Relaxed point defects in Ag2GaAlO4 (P-3m1)

Each is one defect in a periodic cell, named by the atoms that it adds and removes. Nearby atoms may have rearranged, and its site needn't be the most stable one. Unless it was free, the lattice is the bulk crystal's, which may come from another functional.

O in place of one Al atom (Ag24Al11Ga12O49, charge +1), loosely relaxed in r2SCAN:
96
Lattice="8.7933 5.0768 0 0 10.1537 0 0 0 12.3489" pbc="T T T"
Ga 0.002 0.006 0.023
Ga 1.464 2.543 0.031
Ga 0.001 5.075 0.007
Ga 1.471 7.614 0.007
Ga 7.329 7.615 0.018
Ga 2.935 10.151 0.019
O 2.936 1.697 1.037
O 1.469 4.235 1.041
O 4.403 4.234 1.021
O 7.328 4.231 1.015
O 2.933 6.767 1.018
O 5.861 6.766 1.019
O 1.46 9.309 1.042
O 4.398 9.309 1.036
O 7.327 9.311 1.04
O 5.864 11.85 1.015
O 8.792 11.847 1.029
O -0.001 1.685 1.061
Ag 2.925 1.69 3.133
Ag 4.384 4.22 3.126
Ag -0.001 6.774 3.128
Ag 2.95 6.755 3.108
Ag 5.87 6.763 3.122
Ag 1.489 9.292 3.137
Ag 4.398 9.294 3.146
Ag 7.333 9.305 3.143
Ag 5.845 11.818 3.105
Ag 7.251 14.335 3.077
Ag 0.001 1.678 3.163
Ag 1.457 4.232 3.154
O 7.064 14.216 5.072
O 0.016 1.918 5.183
O 4.352 4.196 5.225
O 2.974 6.728 5.209
O 0.003 6.825 5.239
O 5.869 6.751 5.219
O 1.634 9.205 5.178
O 4.409 9.275 5.25
O 7.325 9.34 5.245
O 2.926 11.826 5.225
O 5.799 11.774 5.2
O 1.468 4.276 5.259
Al 7.215 12.64 6.048
Al 5.853 5.043 6.132
Al 1.566 7.57 6.082
Al 1.444 2.509 6.178
Al -0.001 5.074 6.189
Al 2.933 5.059 6.173
Al 4.429 7.592 6.178
Al 7.37 7.573 6.151
Al 2.936 10.147 6.199
Al 5.861 10.114 6.175
Al 4.365 12.668 6.169
O 8.783 14.787 6.5
O 2.944 3.395 7.118
O 4.387 5.902 7.102
O 1.456 5.966 7.115
O 2.932 8.428 7.127
O 5.88 8.443 7.121
O 4.435 10.985 7.119
O 7.336 11.035 7.1
O 5.863 13.504 7.1
O 8.745 13.57 7.116
O 0 3.4 7.158
O 7.187 5.931 7.17
O 1.699 11.107 7.265
Ag 0.002 3.399 9.243
Ag 2.934 3.396 9.216
Ag 1.461 5.947 9.219
Ag 4.391 5.919 9.204
Ag 7.295 5.959 9.227
Ag 2.937 8.458 9.226
Ag 5.868 8.47 9.221
Ag 4.412 10.994 9.217
Ag 7.341 11.031 9.207
Ag 5.858 13.533 9.201
Ag 1.554 0.909 9.277
Ag 0.018 8.549 9.256
O 1.459 0.851 11.343
O 0.003 3.382 11.339
O 2.926 3.384 11.322
O 5.867 3.388 11.303
O 1.462 5.926 11.315
O 4.397 5.924 11.308
O 7.344 5.926 11.323
O 0.006 8.469 11.339
O 2.928 8.47 11.325
O 5.868 8.465 11.324
O 4.393 11 11.318
O 7.336 11 11.312
Ga 4.398 2.541 12.338
Ga 2.932 5.076 12.344
Ga 5.86 5.081 12.328
Ga 4.397 7.617 12.343
Ga 5.862 10.153 12.347
Ga 7.326 12.687 12.335

O in place of one Al atom (Ag24Al11Ga12O49, charge -1, atomic moments summing to 1.8 μB), loosely relaxed in r2SCAN:
96
Lattice="8.7933 5.0768 0 0 10.1537 0 0 0 12.3489" pbc="T T T"
Ga 1.463 2.54 0.022
Ga 0.001 5.077 0.002
Ga 8.792 5.083 0.026
Ga 1.467 7.615 0.001
Ga 7.33 7.617 0.02
Ga 2.931 10.156 0
Ga 7.326 12.693 0
O 2.935 1.694 1.023
O 1.468 4.238 1.031
O 4.397 4.231 1.018
O 7.326 4.232 1.025
O 2.932 6.771 1.01
O 5.856 6.771 1.022
O 1.466 9.308 1.026
O 4.394 9.308 1.02
O 7.324 9.315 1.03
O 5.86 11.847 1.009
O 8.792 11.844 1.02
O 8.792 6.769 1.052
Ag 2.924 1.689 3.129
Ag 1.462 4.23 3.148
Ag 4.397 4.22 3.134
Ag 7.32 4.227 3.117
Ag 2.947 6.756 3.109
Ag 5.871 6.763 3.128
Ag 1.472 9.305 3.119
Ag 4.399 9.296 3.136
Ag 7.332 9.304 3.148
Ag 5.85 11.832 3.109
Ag 8.792 11.851 3.122
Ag 8.792 6.767 3.168
O 1.715 9.156 5.136
O 7.079 14.232 5.131
O 0.003 1.896 5.2
O 4.36 4.202 5.236
O 2.983 6.71 5.206
O 0.001 6.796 5.229
O 5.861 6.76 5.22
O 4.436 9.279 5.238
O 2.934 11.835 5.222
O 5.813 11.786 5.208
O 1.469 4.264 5.253
O 7.328 9.338 5.253
Al 1.558 7.579 6.059
Al 7.24 12.659 6.06
Al 1.437 2.5 6.172
Al 0.001 5.074 6.182
Al 2.936 5.053 6.172
Al 5.869 5.057 6.158
Al 4.426 7.596 6.174
Al 7.361 7.574 6.171
Al 2.929 10.133 6.163
Al 5.862 10.129 6.173
Al 4.371 12.673 6.173
O 0.005 9.751 6.578
O 2.931 3.392 7.118
O 4.366 5.907 7.109
O 1.457 5.961 7.102
O 2.943 8.425 7.121
O 5.866 8.47 7.121
O 4.43 10.984 7.11
O 7.34 11.037 7.104
O 5.851 13.501 7.12
O 8.787 13.507 7.116
O 0.003 3.409 7.157
O 7.095 6.017 7.212
O 1.7 11.093 7.219
Ag 1.49 0.866 9.249
Ag 0.002 3.395 9.239
Ag 2.927 3.391 9.213
Ag 5.858 3.382 9.211
Ag 1.464 5.94 9.206
Ag 4.394 5.922 9.206
Ag 7.306 5.945 9.245
Ag 2.935 8.459 9.212
Ag 5.867 8.469 9.215
Ag 4.399 10.997 9.205
Ag 7.331 11.017 9.207
Ag 0.001 8.498 9.261
O 1.455 0.848 11.339
O 0 3.382 11.34
O 2.925 3.384 11.322
O 5.866 3.389 11.315
O 1.463 5.924 11.315
O 4.4 5.924 11.315
O 7.339 5.925 11.336
O 0.001 8.467 11.347
O 2.928 8.466 11.317
O 5.869 8.462 11.323
O 4.394 11 11.314
O 7.331 11.001 11.315
Ga 4.395 2.54 12.338
Ga 2.931 5.077 12.342
Ga 5.863 5.078 12.347
Ga 4.397 7.618 12.339
Ga 5.86 10.154 12.343

O in place of one Al atom (Ag24Al11Ga12O49, charge -3), loosely relaxed in r2SCAN:
96
Lattice="8.7933 5.0768 0 0 10.1537 0 0 0 12.3489" pbc="T T T"
Ga 1.483 7.605 0.045
Ga 7.318 12.682 0.044
Ga 0.003 0.006 0.068
O 0.003 1.704 1.041
O 2.944 1.701 1.001
O 1.472 4.23 0.998
O 4.395 4.232 1.001
O 0.003 6.731 1.036
O 2.946 6.758 1.009
O 5.855 6.777 1.001
O 4.404 9.309 1.001
O 7.326 9.306 0.997
O 5.853 11.836 1.007
O 7.31 4.24 1.06
O 1.488 9.317 1.061
Ag 2.936 1.695 3.108
Ag 1.471 4.217 3.122
Ag 4.407 4.229 3.125
Ag 0.001 6.737 3.104
Ag 2.94 6.763 3.114
Ag 5.861 6.77 3.109
Ag 4.39 9.304 3.124
Ag 7.326 9.29 3.121
Ag 5.856 11.837 3.113
Ag 0.001 1.695 3.159
Ag 7.327 4.234 3.158
Ag 1.468 9.312 3.16
O 8.791 11.761 5.148
O 2.954 1.71 5.178
O 1.485 4.244 5.214
O 4.377 4.229 5.212
O 2.956 6.733 5.196
O 5.834 6.786 5.178
O 8.791 7.006 5.164
O 1.668 9.181 5.162
O 4.412 9.304 5.211
O 7.304 9.318 5.213
O 5.831 11.807 5.196
O 7.121 14.258 5.159
Al 1.507 7.605 6.067
Al 5.848 10.141 6.15
Al 8.791 10.134 6.147
Al 7.28 12.682 6.065
Al 1.442 2.503 6.153
Al 4.382 2.541 6.158
Al 2.942 5.065 6.151
Al 5.926 5.084 6.169
Al 4.406 7.616 6.158
Al 7.348 7.58 6.154
Al 2.865 10.161 6.171
O 8.79 13.085 7.037
O 0 3.423 7.123
O 2.966 3.433 7.088
O 1.482 5.891 7.071
O 4.35 5.93 7.082
O 2.944 8.438 7.11
O 5.824 8.509 7.087
O 4.439 11.006 7.081
O 7.306 10.966 7.071
O 5.846 13.512 7.108
O 1.764 1.054 7.195
O 7.025 6.132 7.196
O 8.784 14.415 7.643
Ag 1.501 0.911 9.204
Ag 0.003 3.41 9.2
Ag 2.938 3.406 9.174
Ag 4.394 5.933 9.172
Ag 1.451 5.977 9.169
Ag 7.294 5.991 9.204
Ag 2.905 8.479 9.197
Ag 5.854 8.481 9.173
Ag 4.4 11.014 9.173
Ag 7.344 11.048 9.167
Ag 5.891 13.552 9.195
Ag 8.792 13.757 9.501
O 0.004 3.38 11.314
O 2.933 3.385 11.3
O 1.467 5.934 11.308
O 4.402 5.924 11.3
O 7.347 5.915 11.343
O 2.922 8.463 11.327
O 5.866 8.462 11.297
O 1.453 10.991 11.344
O 4.398 11.001 11.302
O 7.334 11.011 11.306
O 5.88 13.539 11.326
O 0.005 8.434 11.483
Ga 1.469 2.536 12.338
Ga 4.399 2.543 12.318
Ga 0.002 5.074 12.32
Ga 2.935 5.073 12.316
Ga 5.866 5.079 12.339
Ga 4.4 7.618 12.318
Ga 7.331 7.613 12.337
Ga 2.932 10.156 12.34
Ga 5.866 10.151 12.315

O in place of one Al atom (Ag24Al11Ga12O49, charge -2, atomic moments summing to 0.9 μB), loosely relaxed in r2SCAN:
96
Lattice="8.7933 5.0768 0 0 10.1537 0 0 0 12.3489" pbc="T T T"
Ga 1.469 7.592 0.021
Ga 7.323 12.669 0.02
Ga 8.792 15.218 0.034
O 1.468 4.213 1.013
O 4.395 4.21 1.004
O 2.938 6.745 1.008
O 5.856 6.753 1.008
O 8.792 6.754 1.04
O 1.472 9.292 1.038
O 4.397 9.287 1.006
O 7.323 9.29 1.013
O 2.935 11.83 1.008
O 5.853 11.822 1.006
O 8.792 11.812 1.028
O 7.319 14.37 1.036
Ag 2.929 1.692 3.115
Ag 1.465 4.227 3.135
Ag 4.402 4.225 3.126
Ag 7.324 4.232 3.141
Ag 0 6.771 3.124
Ag 2.941 6.764 3.113
Ag 5.866 6.769 3.114
Ag 1.469 9.31 3.145
Ag 4.393 9.301 3.128
Ag 7.331 9.302 3.136
Ag 5.853 11.838 3.112
Ag 0.001 1.691 3.161
O 2.947 1.723 5.196
O 0.003 1.951 5.176
O 7.11 4.118 5.153
O 4.369 4.241 5.222
O 1.477 4.285 5.233
O 2.971 6.747 5.203
O 0.001 6.789 5.211
O 5.85 6.799 5.195
O 1.686 9.195 5.155
O 4.427 9.317 5.224
O 7.321 9.361 5.234
O 5.827 11.822 5.202
Al 5.896 5.09 6.147
Al 1.526 7.634 6.066
Al 2.9 10.167 6.15
Al 7.269 12.71 6.065
Al 1.441 2.527 6.157
Al 4.382 2.554 6.164
Al 0.003 5.096 6.166
Al 2.937 5.09 6.158
Al 4.415 7.631 6.164
Al 7.357 7.602 6.156
Al 5.859 10.165 6.159
O 0.003 3.438 7.141
O 2.946 3.438 7.099
O 5.85 3.378 7.119
O 4.36 5.942 7.092
O 1.466 5.963 7.087
O 2.945 8.457 7.123
O 5.853 8.512 7.1
O 4.44 11.019 7.093
O 7.331 11.038 7.087
O 1.76 1.028 7.211
O 7.042 6.1 7.208
O 0.005 9.738 7.244
O 8.79 13.335 7.182
Ag 0.001 3.38 9.218
Ag 2.927 3.376 9.189
Ag 1.476 5.912 9.19
Ag 4.403 5.917 9.184
Ag 7.316 5.925 9.225
Ag 2.934 8.452 9.208
Ag 5.866 8.453 9.19
Ag 1.476 11.003 9.225
Ag 4.391 10.993 9.184
Ag 7.317 10.988 9.19
Ag 5.859 13.529 9.204
Ag 8.791 13.454 9.324
O 0 3.361 11.324
O 2.927 3.363 11.306
O 1.464 5.907 11.314
O 4.399 5.902 11.303
O 7.341 5.897 11.33
O 2.922 8.442 11.319
O 5.866 8.44 11.307
O 1.452 10.973 11.331
O 4.393 10.978 11.303
O 7.33 10.984 11.313
O 5.872 13.518 11.317
O 0 8.442 11.388
Ga 1.464 2.517 12.347
Ga 0 5.056 12.338
Ga 2.932 5.055 12.327
Ga 5.864 5.059 12.338
Ga 4.398 7.596 12.326
Ga 7.328 7.594 12.348
Ga 2.928 10.136 12.34
Ga 5.86 10.132 12.327
Ga 4.394 12.672 12.325

Ag in place of one O atom (Ag25Al12Ga12O47, charge +1), loosely relaxed in r2SCAN:
96
Lattice="8.7933 5.0768 0 0 10.1537 0 0 0 12.3489" pbc="T T T"
Ga 0.052 5.069 0.005
Ga 5.91 5.059 0.013
Ga 7.348 7.613 0.083
O 1.543 4.199 0.956
O 4.438 4.206 1.009
O 5.87 6.743 1.033
O 0.057 6.759 1.013
O 2.971 6.76 1.015
O 1.513 9.288 0.976
O 4.439 9.299 1.02
O 7.378 9.32 1.037
O 2.991 11.845 0.962
O 5.91 11.83 1.016
O 7.39 14.347 0.992
Ag 0.691 1.496 1.68
Ag 1.374 4.121 3.098
Ag 4.339 4.206 3.11
Ag 7.315 4.267 3.115
Ag 2.758 6.736 3.109
Ag 5.469 6.749 3.127
Ag 1.431 9.323 3.129
Ag 4.353 9.331 3.124
Ag 7.238 9.474 3.145
Ag 2.997 11.85 3.134
Ag 5.85 11.911 3.114
Ag 8.757 11.874 3.113
Ag 7.966 6.97 3.56
O 2.901 1.694 5.23
O 1.414 4.226 5.22
O 4.362 4.242 5.204
O 7.299 4.265 5.236
O 2.89 6.776 5.203
O 1.435 9.324 5.234
O 4.374 9.312 5.227
O 5.832 11.861 5.209
O 8.754 11.862 5.209
O 5.834 6.782 5.261
O 7.294 9.311 5.264
O 8.774 6.775 5.436
Al 2.889 5.088 6.14
Al 4.369 2.545 6.151
Al 1.443 2.55 6.199
Al 5.824 5.087 6.179
Al 8.768 5.082 6.219
Al 1.436 7.626 6.152
Al 4.364 7.622 6.174
Al 2.909 10.158 6.168
Al 5.834 10.166 6.175
Al 8.761 10.171 6.173
Al 7.292 12.71 6.154
Al 7.295 7.632 6.3
O 2.905 3.398 7.074
O 5.822 3.392 7.093
O 1.434 5.94 7.086
O 4.344 5.925 7.097
O 2.905 8.458 7.095
O 5.82 8.478 7.145
O 1.482 10.987 7.143
O 4.379 11.011 7.097
O 7.294 11.031 7.103
O 8.764 13.543 7.093
O 7.259 5.911 7.179
O 8.769 8.519 7.168
Ag 2.967 3.401 9.138
Ag 1.472 5.919 9.189
Ag 4.401 5.927 9.201
Ag 0.006 8.441 9.169
Ag 2.939 8.456 9.193
Ag 5.861 8.465 9.247
Ag 8.784 8.472 9.243
Ag 1.484 10.989 9.208
Ag 4.409 11 9.195
Ag 7.331 11.002 9.205
Ag 5.876 13.541 9.196
Ag 7.325 5.928 9.268
O 3.08 3.421 11.221
O 0.026 3.336 11.347
O 1.517 5.89 11.297
O 4.467 5.919 11.31
O 0.057 8.382 11.26
O 2.982 8.449 11.299
O 5.927 8.442 11.344
O 1.491 11.004 11.309
O 4.451 10.988 11.299
O 7.382 10.968 11.313
O 5.939 13.536 11.304
O 7.412 5.941 11.382
Ga 1.634 2.632 12.056
Ga 0.028 10.014 12.19
Ga 3.008 5.096 12.33
Ga 1.529 7.573 12.316
Ga 4.445 7.608 12.327
Ga 3.004 10.128 12.32
Ga 5.911 10.137 12.333
Ga 7.374 12.647 12.332
Ga 4.493 12.683 12.316

Ag in place of one O atom (Ag25Al12Ga12O47, charge +3), loosely relaxed in r2SCAN:
96
Lattice="8.7933 5.0768 0 0 10.1537 0 0 0 12.3489" pbc="T T T"
Ga 5.871 5.056 0.027
Ga 2.92 10.132 0.015
Ga 7.32 12.632 -0.001
O 2.891 1.702 1.002
O 1.439 4.144 1.017
O 4.401 4.214 1.038
O 2.935 6.731 1.034
O 5.931 6.788 0.986
O 7.319 9.246 0.989
O 1.433 9.287 0.985
O 4.391 9.288 1.023
O 5.856 11.823 1.035
O 8.792 11.811 1.031
O 7.374 14.392 1.023
Ag 8.525 7.54 1.933
Ag 2.991 1.742 3.101
Ag 4.446 4.223 3.134
Ag 3.066 6.616 3.136
Ag 5.985 6.797 3.117
Ag 1.704 8.878 3.064
Ag 4.429 9.322 3.127
Ag 8.781 11.805 3.137
Ag 5.853 11.898 3.134
Ag 7.332 14.355 3.124
Ag 1.485 4.223 3.157
Ag 7.224 9.466 3.178
Ag 0.539 0.825 3.645
O 2.902 1.754 5.205
O 1.444 4.298 5.237
O 4.386 4.293 5.21
O 7.324 4.31 5.223
O 2.924 6.826 5.209
O 5.865 6.832 5.213
O 1.459 9.378 5.213
O 4.386 9.374 5.209
O 5.849 11.919 5.216
O 8.78 11.915 5.223
O 7.315 9.392 5.256
O 8.759 6.881 5.364
Al 4.382 7.677 6.15
Al 1.449 2.624 6.212
Al 4.386 2.604 6.161
Al 2.917 5.147 6.168
Al 5.84 5.145 6.169
Al 1.454 7.677 6.166
Al 7.298 7.701 6.193
Al 2.926 10.214 6.167
Al 5.847 10.23 6.171
Al 8.777 10.234 6.189
Al 7.311 12.761 6.167
Al 8.76 5.146 6.286
O 1.473 0.899 7.134
O 2.925 3.448 7.09
O 5.849 3.453 7.1
O 1.458 5.996 7.107
O 4.381 5.987 7.095
O 7.282 5.981 7.145
O 2.918 8.52 7.091
O 5.835 8.529 7.085
O 8.776 8.564 7.148
O 4.381 11.07 7.094
O 7.308 11.085 7.115
O 8.782 13.603 7.105
Ag 5.812 8.508 9.145
Ag 1.455 0.865 9.238
Ag 2.954 3.427 9.164
Ag 5.867 3.408 9.209
Ag 1.467 5.933 9.207
Ag 7.322 5.935 9.229
Ag 4.401 5.956 9.203
Ag 2.909 8.481 9.197
Ag 8.787 8.482 9.223
Ag 4.373 11.038 9.199
Ag 7.309 11.016 9.211
Ag 8.785 13.522 9.18
O 5.749 8.507 11.236
O 3.009 3.419 11.267
O 1.474 5.854 11.33
O 4.442 5.928 11.331
O 2.896 8.449 11.319
O 7.311 10.941 11.328
O 4.348 11.01 11.322
O 8.783 13.424 11.275
O 5.898 13.536 11.338
O 1.386 0.863 11.396
O 7.397 5.915 11.368
O 8.791 8.375 11.363
Ga 7.161 7.661 12.055
Ga 1.607 2.586 12.166
Ga 0.001 9.971 12.215
Ga 2.972 5.08 12.329
Ga 1.47 7.551 12.326
Ga 4.352 7.608 12.345
Ga 8.787 10.144 12.342
Ga 5.81 10.167 12.324
Ga 4.432 12.688 12.336

Ag in place of one O atom (Ag25Al12Ga12O47, charge -1), loosely relaxed in r2SCAN:
96
Lattice="8.7933 5.0768 0 0 10.1537 0 0 0 12.3489" pbc="T T T"
O 1.482 4.244 0.958
O 4.397 4.225 1.005
O 0.007 6.775 1.007
O 2.938 6.767 1.012
O 5.848 6.763 0.968
O 1.485 9.29 0.968
O 4.41 9.303 1.01
O 7.329 9.328 0.968
O 2.959 11.845 0.963
O 5.87 11.846 1.012
O 7.326 14.369 0.963
Ag 0.083 1.671 1.478
Ag 2.824 1.704 3.107
Ag 1.411 4.153 3.103
Ag 4.387 4.228 3.109
Ag 7.359 4.305 3.106
Ag 2.918 6.771 3.105
Ag 5.894 6.777 3.11
Ag 4.38 9.316 3.111
Ag 7.337 9.266 3.111
Ag 1.401 9.388 3.111
Ag 8.79 11.85 3.11
Ag 5.854 11.852 3.105
Ag 8.637 6.83 3.803
O 4.388 4.227 5.216
O 2.929 6.768 5.202
O 4.403 9.301 5.217
O 5.861 11.844 5.202
O 8.79 11.853 5.217
O 2.916 1.692 5.258
O 1.456 4.218 5.262
O 7.332 4.242 5.264
O 5.871 6.77 5.271
O 1.455 9.316 5.26
O 7.328 9.296 5.27
O 0.002 1.688 5.756
Al 2.921 5.082 6.147
Al 1.474 7.617 6.148
Al 4.398 12.68 6.146
Al 7.316 12.694 6.149
Al 5.84 5.064 6.175
Al 4.391 7.604 6.153
Al 2.949 10.141 6.169
Al 5.867 10.16 6.153
Al 8.791 10.175 6.173
Al 1.501 2.556 6.3
Al 7.291 7.634 6.322
Al 0 10.11 6.304
O 2.955 3.397 7.116
O 4.362 5.914 7.094
O 1.474 5.951 7.09
O -0.001 8.43 7.121
O 2.949 8.437 7.091
O 5.833 8.476 7.132
O 4.425 10.993 7.09
O 7.316 11.03 7.094
O 5.839 13.513 7.091
O 0 3.514 7.202
O 7.212 5.855 7.205
O 1.582 10.931 7.196
Ag -0.001 3.446 9.219
Ag 2.954 3.397 9.194
Ag 1.474 5.936 9.196
Ag 4.384 5.921 9.199
Ag 7.275 5.893 9.223
Ag 0 8.437 9.201
Ag 2.941 8.45 9.198
Ag 5.845 8.471 9.213
Ag 1.525 10.965 9.21
Ag 4.412 10.997 9.197
Ag 7.323 11.012 9.199
Ag 5.856 13.524 9.196
O 0.004 3.427 11.243
O 7.299 5.903 11.248
O 1.522 10.969 11.229
O 2.982 3.406 11.27
O 1.478 5.933 11.297
O 4.394 5.919 11.299
O 0.01 8.419 11.278
O 2.949 8.45 11.3
O 5.846 8.474 11.289
O 4.419 10.994 11.299
O 7.333 11.01 11.299
O 5.865 13.529 11.297
Ga 1.524 2.565 12.149
Ga 7.303 7.633 12.208
Ga 0.009 10.102 12.168
Ga 0.008 5.09 12.331
Ga 2.943 5.089 12.333
Ga 5.858 5.069 12.332
Ga 1.483 7.604 12.335
Ga 4.394 7.611 12.334
Ga 2.954 10.144 12.332
Ga 5.868 10.162 12.334
Ga 4.42 12.688 12.333
Ga 7.327 12.682 12.335

Ag in place of one O atom (Ag25Al12Ga12O47, charge +2, atomic moments summing to 0.8 μB), loosely relaxed in r2SCAN:
96
Lattice="8.7933 5.0768 0 0 10.1537 0 0 0 12.3489" pbc="T T T"
Ga 5.86 5.081 0.017
Ga 2.924 10.156 0.016
O 2.921 1.721 1.005
O 1.453 4.207 1.006
O 4.397 4.24 1.028
O 7.346 4.251 1.028
O 2.931 6.757 1.024
O 5.895 6.812 0.967
O 1.456 9.294 1.003
O 4.397 9.31 1.016
O 7.311 9.295 0.979
O 8.789 11.839 1.025
O 5.86 11.851 1.027
Ag 8.518 7.476 1.817
Ag 1.465 4.194 3.149
Ag 4.435 4.212 3.127
Ag 3.052 6.613 3.124
Ag 5.978 6.784 3.11
Ag 1.709 8.9 3.092
Ag 4.446 9.309 3.119
Ag 8.789 11.807 3.131
Ag 3.001 11.872 3.114
Ag 5.863 11.876 3.127
Ag 7.313 14.339 3.137
Ag 7.263 9.425 3.162
Ag 0.495 0.868 3.612
O 2.905 1.731 5.226
O 1.447 4.272 5.24
O 4.386 4.269 5.212
O 7.326 4.284 5.244
O 2.926 6.804 5.206
O 5.869 6.807 5.218
O 1.457 9.356 5.236
O 4.389 9.352 5.208
O 7.322 9.364 5.247
O 5.851 11.895 5.215
O 8.783 11.897 5.224
O 8.769 6.846 5.4
Al 4.387 7.654 6.144
Al 1.451 2.598 6.222
Al 4.385 2.58 6.162
Al 2.919 5.124 6.162
Al 5.845 5.121 6.171
Al 1.458 7.659 6.168
Al 7.306 7.672 6.197
Al 2.927 10.193 6.174
Al 5.852 10.207 6.163
Al 8.782 10.211 6.183
Al 7.313 12.74 6.17
Al 8.769 5.123 6.29
O 2.927 3.432 7.098
O 5.844 3.425 7.104
O 1.462 5.977 7.102
O 4.382 5.966 7.092
O 2.929 8.495 7.093
O 5.842 8.508 7.081
O 4.39 11.043 7.097
O 7.311 11.06 7.108
O 8.784 13.576 7.122
O 1.483 0.873 7.158
O 7.279 5.955 7.156
O 8.777 8.552 7.152
Ag 5.819 8.506 9.141
Ag 2.945 3.423 9.177
Ag 5.86 3.407 9.208
Ag 1.465 5.942 9.201
Ag 7.322 5.931 9.233
Ag 4.397 5.953 9.197
Ag 2.915 8.483 9.198
Ag 8.79 8.491 9.222
Ag 4.377 11.035 9.2
Ag 7.313 11.023 9.205
Ag 8.786 13.536 9.205
Ag 1.457 0.866 9.258
O 5.757 8.529 11.228
O 2.983 3.428 11.276
O 5.884 3.404 11.327
O 1.465 5.899 11.316
O 4.424 5.943 11.315
O 8.79 8.416 11.344
O 2.902 8.475 11.313
O 4.356 11.027 11.315
O 7.313 10.983 11.315
O 8.783 13.493 11.3
O 1.394 0.882 11.4
O 7.385 5.93 11.357
Ga 7.168 7.678 12.048
Ga 1.583 2.599 12.216
Ga 4.423 2.556 12.335
Ga 2.956 5.101 12.325
Ga 1.465 7.59 12.325
Ga 4.351 7.628 12.336
Ga 0.002 10.041 12.296
Ga 5.818 10.193 12.322
Ga 8.786 10.175 12.334
Ga 7.32 12.675 12.343

Ag in place of one Ga atom (Ag25Al12Ga11O48, charge -2), loosely relaxed in r2SCAN:
96
Lattice="8.7933 5.0768 0 0 10.1537 0 0 0 12.3489" pbc="T T T"
Ga 5.861 5.075 0.008
Ga 4.394 7.618 -0.001
Ga 7.33 7.62 0.007
Ag 0.003 10.151 0.032
Ga 8.792 10.15 -0.001
Ga 7.326 12.689 0
O 4.355 4.225 1.025
O 1.479 4.271 1.021
O 2.956 6.74 1.021
O 0.002 6.76 1.034
O 5.852 6.776 1.044
O 4.434 9.3 1.022
O 7.311 9.345 1.027
O 2.938 11.848 1.034
O 5.833 11.812 1.021
O 0.003 1.998 1.146
O 1.727 9.158 1.133
O 7.063 14.228 1.147
Ag 2.927 1.69 3.119
Ag 1.467 4.238 3.113
Ag 4.394 4.229 3.117
Ag 0.001 6.775 3.119
Ag 2.935 6.768 3.11
Ag 5.868 6.768 3.127
Ag 1.491 9.293 3.145
Ag 4.401 9.306 3.111
Ag 7.328 9.312 3.117
Ag 5.86 11.843 3.112
Ag 0.002 1.724 3.159
Ag 7.302 14.368 3.16
O 2.935 1.694 5.233
O 1.466 4.229 5.236
O 4.4 4.232 5.239
O 0.001 6.767 5.233
O 2.934 6.768 5.233
O 5.864 6.769 5.24
O 1.464 9.309 5.241
O 4.4 9.306 5.234
O 7.329 9.305 5.238
O 5.865 11.848 5.236
O 7.332 4.236 5.252
O 8.792 6.765 5.251
Al 1.469 2.538 6.173
Al 0.001 5.078 6.173
Al 2.933 5.076 6.173
Al 5.863 5.078 6.181
Al 1.467 7.614 6.169
Al 4.399 7.614 6.174
Al 7.328 7.616 6.18
Al 0.002 10.153 6.177
Al 2.934 10.154 6.169
Al 5.865 10.155 6.173
Al 4.398 12.691 6.174
Al 7.331 12.691 6.174
O 0.003 3.387 7.111
O 2.932 3.384 7.11
O 1.469 5.924 7.109
O 4.396 5.923 7.116
O 7.333 5.922 7.112
O 0.005 8.463 7.102
O 2.934 8.46 7.104
O 5.862 8.463 7.114
O 1.467 10.996 7.1
O 4.398 10.998 7.108
O 7.33 11.001 7.112
O 5.863 13.536 7.112
Ag 0.004 3.378 9.226
Ag 2.938 3.386 9.234
Ag 1.467 5.918 9.231
Ag 4.395 5.923 9.238
Ag 7.309 5.933 9.208
Ag 0.002 8.428 9.195
Ag 2.928 8.464 9.218
Ag 5.861 8.464 9.236
Ag 1.495 11.014 9.194
Ag 4.403 11.001 9.231
Ag 7.33 10.994 9.235
Ag 5.87 13.539 9.228
O 1.719 0.992 11.21
O 7.087 6.064 11.226
O 0 8.17 11.212
O 0.001 3.393 11.307
O 2.959 3.415 11.324
O 5.855 3.38 11.311
O 1.48 5.887 11.323
O 4.366 5.93 11.329
O 2.943 8.455 11.296
O 5.842 8.484 11.327
O 4.437 11.005 11.321
O 7.316 10.961 11.326
Ga 1.467 2.542 12.346
Ga 4.397 2.539 12.347
Ga 2.932 5.076 12.347
Ga 1.471 7.614 12.34
Ga 2.937 10.15 12.338
Ga 5.862 10.152 12.347
